Relaxed point defects in B (Pnnm)

Each is one defect in a periodic cell, named by the atoms that it adds and removes. Nearby atoms may have rearranged, and its site needn't be the most stable one. Unless it was free, the lattice is the bulk crystal's, which may come from another functional.

Zn in place of one B atom (B111Zn, charge +3), loosely relaxed in r2SCAN:
112
Lattice="10.0631 0 0 5.0315 -5.5995 -6.9355 5.0315 5.5995 -6.9355" pbc="T T T"
B 16.841 -0.517 -11.851
B 11.794 -0.522 -11.833
B 13.333 0.523 -11.843
B 18.378 0.524 -11.843
B 8.353 -1.229 -11.267
B 13.373 -1.224 -11.262
B 11.755 1.221 -11.267
B 16.801 1.229 -11.275
B 9.197 -2.693 -10.415
B 14.226 -2.676 -10.382
B 11.824 -1.524 -10.396
B 16.865 -1.537 -10.419
B 9.234 0.036 -10.398
B 10.879 -0.047 -10.393
B 14.259 0.046 -10.406
B 15.907 -0.038 -10.416
B 8.286 1.532 -10.397
B 13.312 1.522 -10.405
B 10.912 2.68 -10.433
B 15.945 2.686 -10.442
B 8.351 -1.233 -9.54
B 13.379 -1.227 -9.53
B 11.759 1.229 -9.531
B 16.782 1.227 -9.544
B 6.736 -0.552 -8.993
B 11.803 -0.524 -8.958
B 8.306 0.514 -8.961
B 13.342 0.517 -8.968
B 10.83 -3.336 -8.38
B 15.832 -3.337 -8.389
B 9.297 -2.295 -8.395
B 14.301 -2.305 -8.388
B 10.836 2.317 -8.406
B 15.843 2.299 -8.414
B 14.309 3.337 -8.39
B 9.3 3.38 -8.4
B 5.781 -1.63 -7.863
B 9.244 1.689 -7.888
B 14.277 -4.054 -7.812
B 9.239 -4.033 -7.813
B 10.904 -1.614 -7.818
B 14.252 1.57 -7.824
B 5.83 4.048 -7.823
B 10.883 4.04 -7.813
B 9.169 0.284 -6.961
B 8.398 -5.456 -6.939
B 13.46 -5.449 -6.941
B 5.79 -4.336 -6.938
B 10.808 -4.336 -6.938
B 11.753 -2.879 -6.938
B 6.692 -2.817 -6.937
B 13.406 -2.768 -6.937
B 8.367 -2.746 -6.937
B 9.38 -1.339 -6.939
B 14.356 -1.289 -6.937
Zn 7.051 -0.219 -6.931
B 11.733 -0.132 -6.933
B 13.424 0.098 -6.941
B 10.75 1.264 -6.94
B 5.669 1.439 -6.943
B 6.708 2.742 -6.94
B 11.731 2.743 -6.936
B 13.403 2.843 -6.936
B 8.378 2.889 -6.937
B 9.302 4.346 -6.937
B 14.336 4.297 -6.937
B 11.709 5.45 -6.931
B 6.69 5.468 -6.935
B 14.276 -4.054 -6.059
B 9.239 -4.032 -6.059
B 10.903 -1.614 -6.06
B 14.254 1.567 -6.051
B 5.833 4.045 -6.054
B 10.883 4.037 -6.062
B 5.781 -1.631 -6.013
B 9.238 1.679 -5.986
B 5.772 -3.34 -5.487
B 10.833 -3.339 -5.494
B 4.24 -2.309 -5.486
B 9.299 -2.295 -5.481
B 5.786 2.288 -5.464
B 10.833 2.309 -5.468
B 4.249 3.331 -5.482
B 9.298 3.373 -5.476
B 6.74 -0.547 -4.879
B 11.804 -0.522 -4.915
B 8.307 0.523 -4.909
B 13.344 0.519 -4.909
B 3.316 -1.228 -4.341
B 8.352 -1.23 -4.332
B 6.72 1.229 -4.331
B 11.757 1.227 -4.346
B 4.164 -2.677 -3.497
B 9.196 -2.691 -3.479
B 6.801 -1.536 -3.458
B 11.823 -1.524 -3.477
B 4.196 0.046 -3.47
B 5.844 -0.038 -3.457
B 9.233 0.037 -3.472
B 10.879 -0.047 -3.479
B 3.249 1.521 -3.471
B 8.284 1.533 -3.469
B 5.883 2.688 -3.415
B 10.913 2.679 -3.432
B 3.311 -1.222 -2.61
B 8.353 -1.23 -2.603
B 6.736 1.228 -2.6
B 11.757 1.222 -2.61
B 1.73 -0.523 -2.04
B 6.775 -0.521 -2.022
B 3.269 0.521 -2.033
B 8.314 0.519 -2.029

Zn in place of one B atom (B111Zn, atomic moments summing to 0.7 μB), loosely relaxed in r2SCAN:
112
Lattice="10.0631 0 0 5.0315 -5.5995 -6.9355 5.0315 5.5995 -6.9355" pbc="T T T"
B 16.846 -0.509 -11.865
B 11.798 -0.512 -11.836
B 13.343 0.533 -11.841
B 18.382 0.525 -11.839
B 8.361 -1.22 -11.28
B 13.379 -1.222 -11.269
B 11.759 1.23 -11.265
B 16.802 1.234 -11.27
B 16.863 -1.531 -10.452
B 9.203 -2.683 -10.422
B 14.234 -2.693 -10.417
B 11.829 -1.52 -10.403
B 9.228 0.045 -10.389
B 10.883 -0.044 -10.39
B 14.265 0.044 -10.407
B 15.916 -0.048 -10.427
B 8.287 1.517 -10.388
B 13.324 1.523 -10.398
B 10.913 2.684 -10.378
B 15.949 2.689 -10.406
B 8.341 -1.243 -9.546
B 13.386 -1.235 -9.536
B 11.773 1.227 -9.529
B 16.788 1.222 -9.54
B 6.722 -0.607 -9.021
B 11.809 -0.528 -8.96
B 13.356 0.522 -8.96
B 8.298 0.509 -8.944
B 15.838 -3.355 -8.387
B 10.827 -3.32 -8.382
B 9.29 -2.28 -8.386
B 14.303 -2.315 -8.385
B 10.849 2.305 -8.377
B 15.852 2.325 -8.395
B 9.298 3.356 -8.386
B 14.32 3.354 -8.384
B 5.793 -1.662 -7.883
B 14.273 -4.053 -7.809
B 9.243 -4.022 -7.811
B 10.893 -1.586 -7.812
B 14.272 1.605 -7.81
B 9.279 1.655 -7.833
B 10.874 4.049 -7.807
B 5.836 4.066 -7.817
B 8.782 0.249 -6.962
B 8.4 -5.47 -6.944
B 13.434 -5.473 -6.945
B 5.768 -4.333 -6.941
B 10.802 -4.319 -6.94
B 11.751 -2.857 -6.94
B 6.701 -2.841 -6.941
B 13.398 -2.774 -6.939
B 8.363 -2.743 -6.941
B 9.353 -1.29 -6.943
B 14.365 -1.298 -6.939
Zn 6.815 -0.157 -6.936
B 11.743 -0.11 -6.936
B 13.446 0.103 -6.942
B 10.818 1.286 -6.94
B 5.716 1.431 -6.94
B 6.717 2.802 -6.94
B 11.756 2.791 -6.939
B 8.377 2.886 -6.94
B 13.404 2.871 -6.94
B 9.321 4.345 -6.939
B 14.346 4.335 -6.939
B 6.697 5.499 -6.935
B 11.727 5.494 -6.937
B 14.273 -4.054 -6.068
B 9.243 -4.021 -6.067
B 10.892 -1.585 -6.072
B 14.273 1.604 -6.068
B 10.873 4.048 -6.074
B 5.836 4.066 -6.065
B 5.794 -1.662 -5.999
B 9.272 1.647 -6.044
B 5.778 -3.358 -5.493
B 10.828 -3.322 -5.497
B 4.243 -2.319 -5.494
B 9.29 -2.279 -5.496
B 5.791 2.323 -5.485
B 10.848 2.3 -5.503
B 9.299 3.35 -5.495
B 4.259 3.35 -5.495
B 6.726 -0.603 -4.86
B 11.811 -0.525 -4.921
B 8.302 0.518 -4.933
B 13.357 0.525 -4.922
B 11.771 1.227 -4.353
B 3.323 -1.235 -4.342
B 8.342 -1.241 -4.333
B 6.726 1.222 -4.342
B 4.171 -2.693 -3.471
B 9.204 -2.683 -3.467
B 11.83 -1.52 -3.479
B 4.203 0.044 -3.474
B 5.854 -0.047 -3.454
B 9.229 0.047 -3.49
B 10.883 -0.044 -3.49
B 3.261 1.523 -3.482
B 8.286 1.518 -3.487
B 5.887 2.688 -3.468
B 10.913 2.683 -3.492
B 6.801 -1.531 -3.43
B 3.317 -1.222 -2.609
B 8.362 -1.22 -2.599
B 6.739 1.234 -2.611
B 11.76 1.229 -2.618
B 1.734 -0.515 -2.044
B 6.782 -0.512 -2.016
B 3.278 0.53 -2.04
B 8.317 0.522 -2.04

Zn in place of one B atom (B111Zn, charge +2, atomic moments summing to 0.7 μB), loosely relaxed in r2SCAN:
112
Lattice="10.0631 0 0 5.0315 -5.5995 -6.9355 5.0315 5.5995 -6.9355" pbc="T T T"
B 16.84 -0.513 -11.858
B 11.794 -0.516 -11.838
B 13.336 0.53 -11.844
B 18.382 0.529 -11.843
B 8.355 -1.226 -11.275
B 13.374 -1.219 -11.266
B 11.756 1.227 -11.268
B 16.8 1.232 -11.274
B 9.198 -2.69 -10.429
B 14.227 -2.679 -10.392
B 11.825 -1.519 -10.4
B 16.866 -1.534 -10.431
B 9.232 0.039 -10.396
B 10.88 -0.044 -10.394
B 14.26 0.048 -10.407
B 15.909 -0.039 -10.42
B 8.283 1.53 -10.391
B 13.314 1.524 -10.402
B 10.911 2.684 -10.423
B 15.945 2.691 -10.424
B 8.347 -1.237 -9.545
B 13.381 -1.227 -9.534
B 11.761 1.23 -9.531
B 16.782 1.226 -9.543
B 6.734 -0.571 -9
B 11.804 -0.524 -8.96
B 8.296 0.507 -8.954
B 13.347 0.521 -8.965
B 10.828 -3.333 -8.383
B 15.834 -3.34 -8.389
B 9.294 -2.291 -8.394
B 14.301 -2.306 -8.387
B 10.836 2.319 -8.403
B 15.847 2.313 -8.406
B 14.311 3.343 -8.385
B 9.301 3.383 -8.397
B 5.789 -1.637 -7.868
B 9.246 1.691 -7.88
B 9.239 -4.026 -7.815
B 14.272 -4.048 -7.811
B 10.902 -1.609 -7.82
B 14.262 1.585 -7.82
B 10.875 4.045 -7.812
B 5.83 4.052 -7.821
B 9.113 0.286 -6.96
B 8.392 -5.466 -6.942
B 13.443 -5.467 -6.945
B 5.771 -4.33 -6.941
B 10.795 -4.332 -6.941
B 11.752 -2.875 -6.941
B 6.697 -2.83 -6.94
B 13.4 -2.766 -6.94
B 8.362 -2.745 -6.94
B 9.377 -1.331 -6.942
B 14.358 -1.287 -6.939
Zn 6.99 -0.186 -6.937
B 11.739 -0.124 -6.937
B 13.433 0.106 -6.944
B 10.76 1.261 -6.941
B 5.692 1.432 -6.943
B 6.714 2.778 -6.942
B 11.733 2.76 -6.94
B 13.396 2.847 -6.939
B 8.373 2.895 -6.94
B 14.34 4.319 -6.939
B 9.313 4.351 -6.938
B 6.691 5.492 -6.936
B 11.717 5.476 -6.936
B 9.239 -4.025 -6.064
B 14.271 -4.048 -6.066
B 10.901 -1.608 -6.064
B 14.263 1.584 -6.059
B 10.874 4.043 -6.069
B 5.83 4.051 -6.061
B 5.789 -1.638 -6.014
B 9.242 1.682 -5.999
B 5.773 -3.343 -5.493
B 10.83 -3.336 -5.498
B 4.24 -2.31 -5.493
B 9.296 -2.292 -5.488
B 5.788 2.307 -5.476
B 10.835 2.31 -5.478
B 4.251 3.338 -5.494
B 9.301 3.376 -5.484
B 6.737 -0.566 -4.879
B 11.806 -0.521 -4.919
B 8.298 0.516 -4.923
B 13.348 0.523 -4.917
B 11.761 1.229 -4.352
B 3.317 -1.228 -4.344
B 8.348 -1.234 -4.334
B 6.719 1.227 -4.339
B 4.166 -2.68 -3.497
B 9.199 -2.689 -3.466
B 6.803 -1.532 -3.453
B 11.825 -1.52 -3.479
B 4.198 0.047 -3.474
B 5.846 -0.039 -3.46
B 9.233 0.04 -3.482
B 10.88 -0.044 -3.486
B 3.252 1.523 -3.48
B 8.282 1.532 -3.483
B 5.883 2.691 -3.44
B 10.912 2.682 -3.449
B 3.312 -1.219 -2.611
B 8.355 -1.226 -2.603
B 6.736 1.232 -2.608
B 11.758 1.227 -2.615
B 1.729 -0.518 -2.042
B 6.774 -0.516 -2.022
B 3.271 0.527 -2.037
B 8.318 0.525 -2.036

Zn in place of one B atom (B279Zn, charge -1), relaxed in r2SCAN:
280
Lattice="-10.0631 5.5995 6.9355 -10.0631 5.5995 -6.9355 -5.0315 -11.1991 6.9355" pbc="T T T"
B -11.815 6.111 -4.911
B -11.774 4.366 -4.334
B -13.388 6.828 -4.338
B -9.208 2.696 -3.468
B -10.916 2.9 -3.461
B -5.885 2.911 -3.468
B -13.329 4.085 -3.463
B -8.288 4.084 -3.469
B -10.891 5.64 -3.467
B -11.831 1.502 -3.444
B -13.404 1.224 -2.598
B -8.354 1.235 -2.593
B -11.772 4.375 -2.597
B -13.389 6.831 -2.599
B -13.393 -0.601 -2.076
B -11.828 0.493 -1.973
B -6.777 0.524 -2.019
B -13.353 5.091 -2.021
B -11.812 6.121 -2.019
B -14.347 2.32 -1.452
B -10.825 3.339 -1.451
B -15.883 3.353 -1.451
B -9.266 2.308 -1.443
B -4.259 2.282 -1.447
B -14.327 7.888 -1.449
B -14.331 -1.656 -0.936
B -9.225 -1.588 -0.869
B -15.931 1.62 -0.869
B -10.822 1.634 -0.883
B -5.835 1.576 -0.87
B -9.245 4.047 -0.87
B -14.296 4.067 -0.871
B -15.904 7.179 -0.871
B -14.357 -4.34 -0.001
B -8.358 -2.858 -0.001
B -13.421 -2.844 -0.001
B -11.757 -2.741 -0.001
B -15.829 -1.303 -0.001
B -10.755 -1.286 -0.004
B -5.771 -1.286 0
Zn -13.325 -0.109 -0.001
B -8.38 -0.105 0.001
B -3.372 -0.113 0.001
B -16.746 0.102 -0.002
B -6.678 0.113 -0.002
B -1.661 0.101 -0.001
B -11.394 0.215 -0.02
B -9.282 1.304 0
B -4.285 1.284 0
B -14.442 1.42 -0.001
B -13.418 2.799 -0.001
B -8.349 2.789 0
B -16.807 2.881 0
B -11.75 2.867 -0.001
B -6.706 2.854 0
B -15.85 4.344 -0.001
B -10.804 4.333 -0.001
B -13.432 5.511 0.001
B -16.768 5.729 -0.001
B -11.724 5.723 -0.002
B -14.35 6.897 0
B -18.438 8.357 0
B -16.785 8.449 0
B -15.918 -4.059 0.866
B -10.875 -4.022 0.867
B -14.33 -1.656 0.935
B -9.226 -1.587 0.867
B -4.22 -1.574 0.869
B -15.931 1.62 0.868
B -10.828 1.629 0.883
B -5.835 1.576 0.869
B -9.245 4.047 0.869
B -14.296 4.067 0.87
B -15.905 7.179 0.87
B -19.319 9.625 0.87
B -9.292 -3.319 1.448
B -10.829 -2.28 1.449
B -5.797 -2.28 1.448
B -9.268 2.306 1.442
B -4.259 2.282 1.446
B -10.827 3.337 1.449
B -15.883 3.354 1.45
B -19.359 7.881 1.447
B -14.327 7.888 1.448
B -20.897 8.916 1.448
B -14.347 -3.354 1.451
B -4.255 -3.319 1.45
B -15.879 -2.316 1.45
B -14.347 2.32 1.451
B -13.346 -6.12 2.021
B -11.812 -5.076 2.023
B -6.776 -5.081 2.021
B -18.375 -0.519 2.019
B -8.312 -0.518 2.015
B -3.287 -0.522 2.023
B -16.836 0.519 2.014
B -11.825 0.499 1.976
B -6.777 0.524 2.018
B -18.386 5.087 2.026
B -13.353 5.091 2.02
B -16.848 6.127 2.023
B -11.812 6.121 2.018
B -13.389 -0.599 2.073
B -11.768 -6.826 2.598
B -13.394 -4.374 2.6
B -8.353 -4.37 2.599
B -3.315 -4.363 2.606
B -11.774 -1.254 2.613
B -16.8 -1.234 2.597
B -6.737 -1.224 2.596
B -18.414 1.228 2.596
B -13.402 1.224 2.598
B -8.355 1.235 2.592
B -16.808 4.382 2.6
B -11.772 4.375 2.596
B -18.424 6.831 2.604
B -13.389 6.831 2.598
B -4.2 -5.653 3.445
B -11.832 1.503 3.447
B -8.291 -7.113 3.467
B -14.267 -5.645 3.471
B -10.888 -5.556 3.467
B -9.234 -5.64 3.468
B -5.854 -5.561 3.465
B -16.868 -4.087 3.47
B -11.832 -4.084 3.469
B -6.797 -4.085 3.469
B -19.271 -2.906 3.468
B -14.247 -2.914 3.489
B -9.207 -2.909 3.472
B -4.176 -2.913 3.482
B -15.951 -2.698 3.47
B -10.914 -2.69 3.471
B -5.884 -2.688 3.467
B -18.354 -1.513 3.467
B -13.321 -1.527 3.512
B -8.294 -1.512 3.464
B -14.262 -0.052 3.489
B -20.951 0.043 3.468
B -19.297 -0.04 3.466
B -15.916 0.039 3.469
B -10.897 0.045 3.453
B -9.242 -0.039 3.455
B -5.86 0.048 3.466
B -4.207 -0.039 3.468
B -16.86 1.514 3.465
B -6.804 1.52 3.465
B -19.27 2.69 3.465
B -14.238 2.687 3.455
B -9.208 2.696 3.468
B -20.977 2.91 3.461
B -15.947 2.912 3.464
B -10.916 2.901 3.46
B -5.885 2.911 3.465
B -18.357 4.088 3.471
B -13.329 4.085 3.462
B -8.288 4.084 3.468
B -20.961 5.644 3.483
B -19.305 5.56 3.48
B -15.923 5.647 3.468
B -14.27 5.561 3.467
B -10.891 5.64 3.466
B -16.867 7.12 3.47
B -11.766 -6.827 4.337
B -6.737 -6.833 4.337
B -13.387 -4.374 4.341
B -8.351 -4.371 4.338
B -16.802 -1.229 4.336
B -11.752 -1.231 4.344
B -6.745 -1.217 4.335
B -18.416 1.229 4.336
B -13.378 1.237 4.33
B -8.361 1.232 4.331
B -21.839 4.343 4.321
B -16.8 4.375 4.339
B -11.774 4.367 4.334
B -13.388 6.828 4.337
B -13.343 -6.116 4.912
B -8.311 -6.118 4.915
B -11.807 -5.079 4.915
B -6.773 -5.08 4.921
B -18.379 -0.516 4.914
B -13.334 -0.513 4.941
B -8.323 -0.513 4.909
B -21.875 0.523 4.912
B -16.838 0.519 4.913
B -11.808 0.518 4.915
B -6.784 0.528 4.912
B -18.375 5.082 4.92
B -13.351 5.077 4.912
B -11.815 6.111 4.91
B -4.284 -8.954 5.483
B -10.825 -7.876 5.488
B -5.817 -7.916 5.484
B -14.327 -3.322 5.49
B -9.291 -3.317 5.488
B -20.896 -2.275 5.487
B -15.863 -2.281 5.488
B -10.828 -2.278 5.489
B -19.353 2.279 5.486
B -14.318 2.28 5.484
B -9.295 2.281 5.487
B -20.892 3.316 5.483
B -15.86 3.319 5.487
B -10.834 3.316 5.487
B -5.855 -9.658 6.069
B -9.249 -7.169 6.065
B -15.905 -4.025 6.065
B -10.868 -4.025 6.066
B -19.317 -1.566 6.065
B -14.288 -1.573 6.068
B -9.259 -1.565 6.065
B -20.937 1.577 6.067
B -15.895 1.57 6.065
B -10.874 1.57 6.062
B -14.283 4.025 6.065
B -9.256 4.025 6.065
B -8.375 -8.443 6.935
B -6.73 -8.374 6.935
B -10.797 -6.877 6.935
B -13.424 -5.701 6.936
B -8.394 -5.705 6.936
B -11.715 -5.484 6.934
B -14.351 -4.314 6.935
B -9.313 -4.312 6.935
B -18.437 -2.836 6.935
B -16.784 -2.752 6.935
B -13.406 -2.842 6.935
B -11.752 -2.756 6.935
B -8.383 -2.83 6.935
B -20.87 -1.277 6.935
B -15.837 -1.284 6.935
B -10.811 -1.283 6.935
B -23.494 -0.118 6.936
B -18.462 -0.106 6.937
B -13.422 -0.107 6.937
B -8.41 -0.103 6.937
B -21.785 0.118 6.934
B -16.752 0.109 6.934
B -11.728 0.105 6.933
B -19.378 1.283 6.936
B -14.343 1.283 6.935
B -9.324 1.286 6.936
B -16.774 2.836 6.935
B -13.402 2.754 6.935
B -11.752 2.84 6.935
B -10.81 4.31 6.935
B -9.249 -7.169 7.805
B -15.905 -4.025 7.804
B -10.868 -4.025 7.804
B -19.317 -1.566 7.805
B -14.288 -1.573 7.802
B -9.26 -1.565 7.805
B -15.895 1.57 7.805
B -10.875 1.57 7.809
B -10.825 -7.876 8.382
B -14.328 -3.322 8.38
B -9.291 -3.317 8.382
B -20.896 -2.274 8.383
B -15.864 -2.281 8.383
B -10.829 -2.278 8.381
B -13.334 -0.513 8.928
B -13.343 -6.117 8.957
B -11.807 -5.08 8.955
B -18.379 -0.516 8.956
B -11.808 0.518 8.958
B -11.767 -6.827 9.533
B -13.388 -4.375 9.529
B -16.803 -1.229 9.534
B -11.752 -1.231 9.526
B -14.268 -5.645 10.399
B -16.868 -4.087 10.399
B -11.832 -4.084 10.4
B -19.271 -2.906 10.404
B -14.248 -2.914 10.383
B -15.952 -2.698 10.397
B -13.323 -1.528 10.357
B -11.768 -6.826 11.272
B -13.394 -4.374 11.269
B -13.346 -6.12 11.848

Li in place of one B atom (B111Li, atomic moments summing to 1.3 μB), loosely relaxed in r2SCAN:
112
Lattice="10.0631 0 0 5.0315 -5.5995 -6.9355 5.0315 5.5995 -6.9355" pbc="T T T"
B 11.794 -0.517 -11.839
B 16.84 -0.521 -11.849
B 13.339 0.535 -11.838
B 18.378 0.524 -11.833
B 8.351 -1.224 -11.265
B 13.377 -1.222 -11.268
B 11.756 1.23 -11.265
B 16.797 1.226 -11.267
B 9.202 -2.69 -10.433
B 14.229 -2.694 -10.39
B 11.824 -1.522 -10.406
B 16.864 -1.526 -10.416
B 9.222 0.04 -10.381
B 10.877 -0.043 -10.39
B 14.26 0.043 -10.405
B 15.913 -0.048 -10.414
B 8.28 1.515 -10.38
B 13.316 1.521 -10.394
B 10.906 2.691 -10.429
B 15.945 2.684 -10.396
B 8.341 -1.24 -9.528
B 13.38 -1.235 -9.535
B 11.762 1.232 -9.526
B 16.783 1.209 -9.523
B 6.708 -0.576 -8.978
B 11.805 -0.532 -8.961
B 13.344 0.516 -8.961
B 8.29 0.508 -8.925
B 10.828 -3.329 -8.381
B 15.832 -3.321 -8.379
B 9.299 -2.281 -8.391
B 14.31 -2.303 -8.377
B 10.835 2.309 -8.383
B 15.85 2.286 -8.388
B 14.316 3.332 -8.383
B 9.296 3.361 -8.389
B 5.795 -1.587 -7.86
B 9.24 1.681 -7.869
B 9.236 -4.021 -7.807
B 14.274 -4.047 -7.807
B 10.908 -1.602 -7.81
B 14.268 1.573 -7.808
B 5.833 4.043 -7.809
B 10.878 4.041 -7.807
B 8.397 -5.47 -6.942
B 13.439 -5.477 -6.941
B 5.778 -4.312 -6.937
B 10.803 -4.327 -6.938
B 11.76 -2.874 -6.937
B 6.699 -2.787 -6.937
B 13.402 -2.769 -6.937
B 8.364 -2.722 -6.937
B 9.379 -1.306 -6.938
B 14.365 -1.277 -6.936
Li 7.131 -0.348 -6.936
B 11.743 -0.123 -6.933
B 13.433 0.108 -6.942
B 9.034 0.276 -6.948
B 10.737 1.241 -6.938
B 5.717 1.367 -6.938
B 6.711 2.763 -6.937
B 11.742 2.762 -6.937
B 13.396 2.844 -6.937
B 8.363 2.886 -6.937
B 9.311 4.342 -6.936
B 14.339 4.319 -6.937
B 6.693 5.501 -6.932
B 11.727 5.481 -6.936
B 9.236 -4.021 -6.065
B 14.274 -4.048 -6.064
B 10.908 -1.602 -6.068
B 14.268 1.572 -6.064
B 5.833 4.042 -6.068
B 10.878 4.041 -6.069
B 5.796 -1.588 -6.015
B 9.236 1.676 -6.005
B 5.771 -3.324 -5.495
B 10.83 -3.332 -5.493
B 4.25 -2.308 -5.497
B 9.3 -2.283 -5.484
B 5.788 2.282 -5.487
B 10.836 2.303 -5.491
B 4.255 3.329 -5.492
B 9.298 3.356 -5.486
B 6.709 -0.573 -4.897
B 11.807 -0.528 -4.914
B 8.291 0.513 -4.949
B 13.347 0.519 -4.913
B 6.72 1.209 -4.353
B 11.761 1.232 -4.351
B 3.316 -1.235 -4.336
B 8.341 -1.239 -4.346
B 4.167 -2.694 -3.495
B 6.801 -1.526 -3.459
B 11.824 -1.522 -3.469
B 4.197 0.043 -3.469
B 5.85 -0.048 -3.46
B 9.222 0.04 -3.493
B 10.877 -0.044 -3.484
B 3.253 1.521 -3.479
B 8.28 1.516 -3.492
B 5.883 2.684 -3.47
B 9.202 -2.69 -3.449
B 10.906 2.691 -3.435
B 3.314 -1.223 -2.604
B 8.352 -1.225 -2.608
B 6.735 1.226 -2.61
B 11.756 1.229 -2.612
B 1.729 -0.52 -2.036
B 6.776 -0.523 -2.026
B 3.273 0.531 -2.036
B 8.314 0.52 -2.04

Li in place of one B atom (B111Li, charge +2), loosely relaxed in r2SCAN:
112
Lattice="10.0631 0 0 5.0315 -5.5995 -6.9355 5.0315 5.5995 -6.9355" pbc="T T T"
B 11.789 -0.519 -11.837
B 16.839 -0.519 -11.844
B 13.33 0.53 -11.844
B 18.38 0.53 -11.832
B 8.344 -1.224 -11.26
B 13.371 -1.22 -11.266
B 11.748 1.228 -11.27
B 16.799 1.225 -11.267
B 10.902 2.696 -10.464
B 9.191 -2.687 -10.408
B 14.221 -2.68 -10.381
B 11.82 -1.521 -10.401
B 16.858 -1.521 -10.403
B 9.224 0.039 -10.385
B 10.873 -0.043 -10.393
B 15.907 -0.04 -10.412
B 14.256 0.05 -10.407
B 8.28 1.527 -10.382
B 13.305 1.527 -10.406
B 15.944 2.685 -10.435
B 8.336 -1.224 -9.523
B 13.376 -1.226 -9.534
B 11.751 1.236 -9.532
B 16.78 1.216 -9.527
B 6.706 -0.54 -8.958
B 11.802 -0.524 -8.963
B 13.333 0.519 -8.975
B 8.293 0.509 -8.94
B 10.836 -3.343 -8.38
B 15.824 -3.308 -8.381
B 9.304 -2.294 -8.394
B 14.304 -2.295 -8.379
B 10.832 2.322 -8.407
B 15.846 2.283 -8.411
B 14.309 3.338 -8.39
B 9.297 3.378 -8.396
B 5.78 -1.559 -7.85
B 9.235 1.685 -7.884
B 9.237 -4.025 -7.811
B 14.274 -4.045 -7.81
B 10.916 -1.625 -7.819
B 14.241 1.563 -7.825
B 5.829 4.036 -7.818
B 10.879 4.042 -7.813
B 9.248 0.282 -6.957
B 8.392 -5.467 -6.94
B 13.44 -5.469 -6.941
B 5.781 -4.309 -6.937
B 10.798 -4.338 -6.937
B 11.762 -2.886 -6.937
B 6.688 -2.775 -6.937
B 13.401 -2.77 -6.937
B 8.368 -2.734 -6.938
B 9.422 -1.339 -6.939
B 14.347 -1.271 -6.936
Li 7.413 -0.672 -6.934
B 11.712 -0.135 -6.934
B 13.4 0.102 -6.941
B 10.75 1.283 -6.939
B 5.642 1.445 -6.939
B 6.71 2.733 -6.938
B 11.731 2.752 -6.937
B 13.397 2.847 -6.937
B 8.371 2.879 -6.937
B 9.305 4.343 -6.936
B 14.345 4.305 -6.938
B 6.693 5.497 -6.933
B 11.721 5.469 -6.932
B 9.237 -4.023 -6.061
B 14.273 -4.046 -6.061
B 10.915 -1.624 -6.059
B 5.83 4.035 -6.059
B 10.879 4.04 -6.063
B 5.78 -1.56 -6.024
B 14.241 1.562 -6.047
B 9.231 1.676 -5.99
B 5.763 -3.311 -5.493
B 10.837 -3.345 -5.494
B 4.244 -2.3 -5.494
B 9.306 -2.294 -5.482
B 5.786 2.276 -5.465
B 10.832 2.314 -5.469
B 4.248 3.334 -5.484
B 9.298 3.372 -5.479
B 6.708 -0.537 -4.916
B 11.804 -0.521 -4.911
B 8.295 0.516 -4.932
B 13.335 0.522 -4.9
B 3.312 -1.227 -4.338
B 8.336 -1.222 -4.35
B 6.716 1.217 -4.349
B 11.75 1.236 -4.345
B 4.159 -2.681 -3.502
B 9.192 -2.687 -3.477
B 6.795 -1.52 -3.474
B 11.82 -1.521 -3.472
B 4.193 0.049 -3.467
B 5.844 -0.04 -3.463
B 9.224 0.04 -3.488
B 10.872 -0.043 -3.48
B 3.242 1.526 -3.468
B 8.279 1.528 -3.488
B 5.881 2.686 -3.427
B 10.903 2.695 -3.403
B 3.308 -1.219 -2.606
B 8.344 -1.224 -2.612
B 6.735 1.225 -2.608
B 11.749 1.228 -2.606
B 1.724 -0.522 -2.036
B 6.772 -0.522 -2.03
B 3.265 0.527 -2.03
B 8.315 0.526 -2.041
